Relaxed surfaces of CHBaF2 (P-3)

Miller indices refer to the conventional cell with roughly a = 4.4 Å, c = 26.3 Å. A slab's termination, or an adsorbate's site, needn't be the most stable one. Unless it was free, the lattice is the bulk crystal's, which may come from another functional.

A (0001) slab (6 Ba, 6 C, 12 F and 6 H atoms), relaxed in r2SCAN+rVV10 with the first 14 atoms held:
30
Lattice="4.3569 0 0 -2.1784 3.7732 0 0 0 39.9196" pbc="T T F"
F 0 2.515 12.703
Ba 2.178 1.258 13.482
F 0 0 14.383
F 2.178 1.258 16.112
Ba 0 0 17.021
F 0 2.515 17.91
F 0 0 19.693
Ba 0 2.515 20.582
F 2.178 1.258 21.472
F 0 2.515 23.25
Ba 2.178 1.258 24.14
F 0 0 25.029
F 2.178 1.258 26.812
Ba 0 0 27.702
H 2.904 0 7.895
H 0.726 1.258 7.895
H -1.452 2.515 7.895
C 2.905 0 8.999
C 0.726 1.258 8.999
C -1.452 2.515 8.999
C 1.452 0 9.46
C 3.631 1.257 9.46
C 1.453 2.516 9.46
H -0.715 1.264 10.564
H 1.441 2.522 10.564
H -0.726 3.76 10.564
F 0 2.515 28.612
F 0 0 30.339
Ba 0 2.515 31.245
F 2.178 1.258 32.046

A (0001) slab (6 Ba, 6 C, 12 F and 6 H atoms), relaxed in r2SCAN+rVV10:
30
Lattice="4.3569 0 0 -2.1784 3.7732 0 0 0 40.2743" pbc="T T F"
F 0 2.515 8.001
Ba 2.178 1.258 8.801
F 0 0 9.707
F 2.178 1.258 11.436
Ba 0 0 12.347
F 0 2.515 13.255
F 0 0 14.989
Ba 0 2.515 15.888
F 2.178 1.258 16.667
H 2.904 0.014 18.802
H 0.738 1.251 18.802
H 2.892 2.508 18.802
C 2.905 0 19.907
C 0.726 1.257 19.907
C -1.452 2.516 19.907
C 1.452 0 20.367
C -0.726 1.257 20.367
C 1.452 2.516 20.367
H -0.714 1.265 21.472
H 1.44 2.522 21.472
H -0.726 3.759 21.472
F 0 2.515 23.607
Ba 2.178 1.258 24.386
F 0 0 25.286
F 2.178 1.258 27.019
Ba 0 0 27.928
F 0 2.515 28.839
F 0 0 30.568
Ba 0 2.515 31.473
F 2.178 1.258 32.273
